Relaxed surfaces of Te2Ni9Si (P4mm)

Miller indices refer to the conventional cell with roughly a = 3.5 Å, c = 13.6 Å. A slab's termination, or an adsorbate's site, needn't be the most stable one. Unless it was free, the lattice is the bulk crystal's, which may come from another functional.

A (001) slab with S added as an adsorbate (Ni36SSi4Te8, net moment 9.6 μB), relaxed in r2SCAN with the first 28 atoms held:
49
Lattice="7.1414 0 0 0 7.1414 0 0 0 24.3894" pbc="T T F"
Te 0 0 5.882
Te 3.571 0 5.882
Te 0 3.571 5.882
Te 3.571 3.571 5.882
Ni 1.785 0 7.625
Ni 5.356 0 7.625
Ni 0 1.785 7.625
Ni 3.571 1.785 7.625
Ni 1.785 3.571 7.625
Ni 5.356 3.571 7.625
Ni 0 5.356 7.625
Ni 3.571 5.356 7.625
Ni 0 0 9.274
Ni 3.571 0 9.274
Si 1.785 1.785 9.26
Si 5.356 1.785 9.26
Ni 0 3.571 9.274
Ni 3.571 3.571 9.274
Si 1.785 5.356 9.26
Si 5.356 5.356 9.26
Ni 1.785 0 10.903
Ni 5.356 0 10.903
Ni 0 1.785 10.903
Ni 3.571 1.785 10.903
Ni 1.785 3.571 10.903
Ni 5.356 3.571 10.903
Ni 0 5.356 10.903
Ni 3.571 5.356 10.903
Ni 1.785 1.785 12.62
Ni 5.356 1.785 12.61
Ni 3.572 3.572 12.571
Ni 7.14 3.572 12.571
Ni 1.785 5.356 12.61
Ni 5.356 5.356 12.615
Ni 3.572 7.14 12.571
Ni 7.14 7.14 12.571
Ni 3.594 1.785 14.283
Ni 7.119 1.785 14.283
Ni 1.785 3.594 14.283
Ni 5.356 3.576 14.288
Ni 3.576 5.356 14.288
Ni 7.137 5.356 14.288
Ni 1.785 7.119 14.283
Ni 5.356 7.137 14.288
Te 1.785 1.785 15.943
Te 5.356 1.785 16.028
Te 1.785 5.356 16.028
Te 5.356 5.356 16.034
S 1.785 1.785 18.209

A (001) slab with S added as an adsorbate (Ni36SSi4Te8, net moment 9.4 μB), relaxed in r2SCAN with the first 28 atoms held:
49
Lattice="7.1414 0 0 0 7.1414 0 0 0 24.3894" pbc="T T F"
Te 0 0 5.882
Te 3.571 0 5.882
Te 0 3.571 5.882
Te 3.571 3.571 5.882
Ni 1.785 0 7.625
Ni 5.356 0 7.625
Ni 0 1.785 7.625
Ni 3.571 1.785 7.625
Ni 1.785 3.571 7.625
Ni 5.356 3.571 7.625
Ni 0 5.356 7.625
Ni 3.571 5.356 7.625
Ni 0 0 9.274
Ni 3.571 0 9.274
Si 1.785 1.785 9.26
Si 5.356 1.785 9.26
Ni 0 3.571 9.274
Ni 3.571 3.571 9.274
Si 1.785 5.356 9.26
Si 5.356 5.356 9.26
Ni 1.785 0 10.903
Ni 5.356 0 10.903
Ni 0 1.785 10.903
Ni 3.571 1.785 10.903
Ni 1.785 3.571 10.903
Ni 5.356 3.571 10.903
Ni 0 5.356 10.903
Ni 3.571 5.356 10.903
Ni 3.574 0 12.585
Ni 7.138 0 12.585
Ni 1.785 1.745 12.598
Ni 5.356 1.781 12.635
Ni 3.585 3.571 12.568
Ni 7.127 3.571 12.568
Ni 1.785 5.396 12.598
Ni 5.356 5.36 12.635
Ni 1.785 3.571 14.104
Ni 1.785 0 14.279
Ni 5.356 0 14.292
Ni 0.036 1.797 14.318
Ni 3.535 1.797 14.318
Ni 5.356 3.571 14.3
Ni 0.036 5.344 14.318
Ni 3.535 5.344 14.318
Te 5.356 1.78 16.016
Te 5.356 5.361 16.016
Te 1.785 1.835 16.091
Te 1.785 5.306 16.091
S 1.785 0 17.823

A (001) slab with S added as an adsorbate (Ni36SSi4Te8, net moment 8.4 μB), relaxed in r2SCAN with the first 28 atoms held:
49
Lattice="7.1414 0 0 0 7.1414 0 0 0 24.3894" pbc="T T F"
Te 0 0 5.882
Te 3.571 0 5.882
Te 0 3.571 5.882
Te 3.571 3.571 5.882
Ni 1.785 0 7.625
Ni 5.356 0 7.625
Ni 0 1.785 7.625
Ni 3.571 1.785 7.625
Ni 1.785 3.571 7.625
Ni 5.356 3.571 7.625
Ni 0 5.356 7.625
Ni 3.571 5.356 7.625
Ni 0 0 9.274
Ni 3.571 0 9.274
Si 1.785 1.785 9.26
Si 5.356 1.785 9.26
Ni 0 3.571 9.274
Ni 3.571 3.571 9.274
Si 1.785 5.356 9.26
Si 5.356 5.356 9.26
Ni 1.785 0 10.903
Ni 5.356 0 10.903
Ni 0 1.785 10.903
Ni 3.571 1.785 10.903
Ni 1.785 3.571 10.903
Ni 5.356 3.571 10.903
Ni 0 5.356 10.903
Ni 3.571 5.356 10.903
Ni 3.571 3.571 12.541
Ni 0 0 12.572
Ni 3.571 0 12.571
Ni 1.768 1.768 12.615
Ni 5.374 1.768 12.615
Ni 0 3.571 12.571
Ni 1.768 5.374 12.615
Ni 5.374 5.374 12.615
Ni 3.571 1.783 14.218
Ni 1.783 3.571 14.218
Ni 5.358 3.571 14.218
Ni 3.571 5.358 14.218
Ni 1.816 0 14.401
Ni 5.325 0 14.401
Ni 0 1.816 14.401
Ni 0 5.325 14.401
S 0 0 15.607
Te 1.978 1.978 16.092
Te 5.163 1.978 16.092
Te 1.978 5.163 16.092
Te 5.163 5.163 16.092

A (001) slab with OH added as an adsorbate (HNi36OSi4Te8, net moment 8.7 μB), relaxed in r2SCAN with the first 28 atoms held:
50
Lattice="7.1414 0 0 0 7.1414 0 0 0 24.3894" pbc="T T F"
Te 0 0 5.882
Te 3.571 0 5.882
Te 0 3.571 5.882
Te 3.571 3.571 5.882
Ni 1.785 0 7.625
Ni 5.356 0 7.625
Ni 0 1.785 7.625
Ni 3.571 1.785 7.625
Ni 1.785 3.571 7.625
Ni 5.356 3.571 7.625
Ni 0 5.356 7.625
Ni 3.571 5.356 7.625
Ni 0 0 9.274
Ni 3.571 0 9.274
Si 1.785 1.785 9.26
Si 5.356 1.785 9.26
Ni 0 3.571 9.274
Ni 3.571 3.571 9.274
Si 1.785 5.356 9.26
Si 5.356 5.356 9.26
Ni 1.785 0 10.903
Ni 5.356 0 10.903
Ni 0 1.785 10.903
Ni 3.571 1.785 10.903
Ni 1.785 3.571 10.903
Ni 5.356 3.571 10.903
Ni 0 5.356 10.903
Ni 3.571 5.356 10.903
Ni 0.006 0.006 12.582
Ni 1.77 1.77 12.609
Ni 5.376 1.781 12.616
Ni 3.566 3.566 12.564
Ni 7.14 3.566 12.573
Ni 1.781 5.376 12.616
Ni 5.36 5.36 12.61
Ni 3.566 7.14 12.573
Ni 3.538 1.793 14.237
Ni 1.793 3.538 14.237
Ni 1.791 0.018 14.327
Ni 5.348 0 14.277
Ni 0.018 1.791 14.327
Ni 5.342 3.575 14.271
Ni 0 5.348 14.277
Ni 3.575 5.342 14.271
Te 5.296 1.794 15.985
Te 1.794 5.296 15.985
Te 5.368 5.368 16.008
Te 1.719 1.719 16.134
O 0.515 0.515 17.483
H 0.77 0.77 18.379

A (001) slab with OH added as an adsorbate (HNi36OSi4Te8, net moment 8.7 μB), relaxed in r2SCAN with the first 28 atoms held:
50
Lattice="7.1414 0 0 0 7.1414 0 0 0 24.3894" pbc="T T F"
Te 1.785 1.785 5.875
Te 5.356 1.785 5.875
Te 1.785 5.356 5.875
Te 5.356 5.356 5.875
Ni 1.785 0 7.61
Ni 5.356 0 7.61
Ni 0 1.785 7.61
Ni 3.571 1.785 7.61
Ni 1.785 3.571 7.61
Ni 5.356 3.571 7.61
Ni 0 5.356 7.61
Ni 3.571 5.356 7.61
Ni 0 0 9.322
Ni 3.571 0 9.322
Ni 1.785 1.785 9.275
Ni 5.356 1.785 9.275
Ni 0 3.571 9.322
Ni 3.571 3.571 9.322
Ni 1.785 5.356 9.275
Ni 5.356 5.356 9.275
Ni 1.785 0 10.986
Ni 5.356 0 10.986
Ni 0 1.785 10.986
Ni 3.571 1.785 10.986
Ni 1.785 3.571 10.986
Ni 5.356 3.571 10.986
Ni 0 5.356 10.986
Ni 3.571 5.356 10.986
Si 1.785 1.786 12.614
Si 5.351 1.778 12.635
Ni 3.574 3.575 12.61
Ni 7.135 3.61 12.615
Si 1.777 5.35 12.634
Ni 3.61 7.135 12.614
Ni 7.11 7.112 12.611
Si 5.361 5.362 12.65
Ni 1.764 0.007 14.203
Ni 0.006 1.764 14.209
Ni 5.365 0.002 14.327
Ni 3.553 1.786 14.257
Ni 1.786 3.554 14.258
Ni 5.354 3.564 14.266
Ni 0 5.366 14.328
Ni 3.563 5.356 14.266
Te 3.503 0.007 15.986
Te 0.006 3.507 15.987
Te 3.577 3.578 16.006
Te 7.091 7.09 16.118
O 5.856 5.884 17.451
H 6.106 6.136 18.35
